Relaxed crystal structures

Li2PbSe3 (Cmc21), relaxed in r2SCAN+rVV10:
{"group": "Cmc2_1", "cell": {"a": 12.65, "b": 7.234, "c": 6.875}, "sites": [["Li", "8b", 0.1703, 0.3386, 0], ["Pb", "4a", 0, 0.1833, 0.4812], ["Se", "8b", 0.1729, 0.3362, 0.3667], ["Se", "4a", 0, 0.1764, 0.8777]]}

Ag2PbSe3 (Cmc21), relaxed in r2SCAN+rVV10:
{"group": "Cmc2_1", "cell": {"a": 12.963, "b": 7.418, "c": 7.086}, "sites": [["Ag", "8b", 0.1688, 0.336, 0], ["Pb", "4a", 0, 0.1746, 0.482], ["Se", "8b", 0.1702, 0.3341, 0.3698], ["Se", "4a", 0, 0.1779, 0.8703]]}

Pb3Rh2Se3 (R-3), relaxed in r2SCAN+rVV10:
{"group": "R-3", "cell": {"a": 12.959, "c": 8.01}, "sites": [["Rh", "3b", 0, 0, 0.5], ["Rh", "9d", 0.5, 0, 0.5], ["Se", "18f", 0.1682, -0.0012, 0.3301], ["Pb", "18f", 0.0649, 0.7912, 0.1289]]}

PbSi2Se2 (P-3m1), relaxed in r2SCAN+rVV10:
{"group": "P-3m1", "cell": {"a": 4.078, "c": 8.924}, "sites": [["Pb", "1a", 0, 0, 0], ["Se", "2d", "1/3", "2/3", 0.2054], ["Si", "2d", "1/3", "2/3", 0.4625]]}

PbPtSe (Pca21), relaxed in r2SCAN+rVV10:
{"group": "Pca2_1", "cell": {"a": 6.414, "b": 6.373, "c": 6.412}, "sites": [["Pt", "4a", 0.9872, 0.2677, 0.005], ["Pb", "4a", 0.6296, 0.872, 0.6301], ["Se", "4a", 0.3761, 0.6251, 0.3752]]}

PbHgSe2 (P3m1), relaxed in r2SCAN+rVV10:
{"group": "P3m1", "cell": {"a": 4.312, "c": 7.315}, "sites": [["Se", "1a", 0, 0, 0], ["Hg", "1b", "1/3", "2/3", 0.1447], ["Se", "1b", "1/3", "2/3", 0.5038], ["Pb", "1c", "2/3", "1/3", 0.704]]}

Ca3PbSe4 (Pm-3m), relaxed in r2SCAN+rVV10:
{"group": "Pm-3m", "cell": {"a": 5.981}, "sites": [["Pb", "1a", 0, 0, 0], ["Ca", "3c", 0, 0.5, 0.5], ["Se", "3d", 0.5, 0, 0], ["Se", "1b", 0.5, 0.5, 0.5]]}

SrCa2PbSe4 (P4/mmm), relaxed in r2SCAN:
{"group": "P4/mmm", "cell": {"a": 6.102, "c": 6.09}, "sites": [["Pb", "1a", 0, 0, 0], ["Sr", "1c", 0.5, 0.5, 0], ["Ca", "2e", 0, 0.5, 0.5], ["Se", "2f", 0, 0.5, 0], ["Se", "1b", 0, 0, 0.5], ["Se", "1d", 0.5, 0.5, 0.5]]}

SrCa2PbSe3S (P4/mmm), relaxed in r2SCAN:
{"group": "P4/mmm", "cell": {"a": 6.056, "c": 6.031}, "sites": [["Pb", "1a", 0, 0, 0], ["Sr", "1c", 0.5, 0.5, 0], ["Ca", "2e", 0, 0.5, 0.5], ["Se", "2f", 0, 0.5, 0], ["S", "1b", 0, 0, 0.5], ["Se", "1d", 0.5, 0.5, 0.5]]}

Sr2CaPbSe4 (P4/mmm), relaxed in r2SCAN+rVV10:
{"group": "P4/mmm", "cell": {"a": 6.143, "c": 6.149}, "sites": [["Pb", "1a", 0, 0, 0], ["Ca", "1c", 0.5, 0.5, 0], ["Sr", "2e", 0, 0.5, 0.5], ["Se", "2f", 0, 0.5, 0], ["Se", "1b", 0, 0, 0.5], ["Se", "1d", 0.5, 0.5, 0.5]]}

NaCa2PbSe3Br (Pmmm), relaxed in r2SCAN:
{"group": "Pmmm", "cell": {"a": 5.936, "b": 6.061, "c": 6.067}, "sites": [["Pb", "1a", 0, 0, 0], ["Se", "1b", 0.5, 0, 0], ["Br", "1c", 0, 0, 0.5], ["Na", "1d", 0.5, 0, 0.5], ["Se", "1e", 0, 0.5, 0], ["Ca", "1f", 0.5, 0.5, 0], ["Ca", "1g", 0, 0.5, 0.5], ["Se", "1h", 0.5, 0.5, 0.5]]}

Ca3PbSe4 (I4/mmm), relaxed in r2SCAN+rVV10:
{"group": "I4/mmm", "cell": {"a": 5.976, "c": 35.869}, "sites": [["Pb", "2a", 0, 0, 0], ["Pb", "4e", 0, 0, 0.1675], ["Ca", "2b", 0, 0, 0.5], ["Ca", "4e", 0, 0, 0.3346], ["Ca", "8g", 0, 0.5, 0.0833], ["Ca", "4d", 0, 0.5, 0.25], ["Se", "4c", 0, 0.5, 0], ["Se", "8g", 0, 0.5, 0.1664], ["Se", "4e", 0, 0, 0.0838], ["Se", "4e", 0, 0, 0.2531], ["Se", "4e", 0, 0, 0.4172]]}
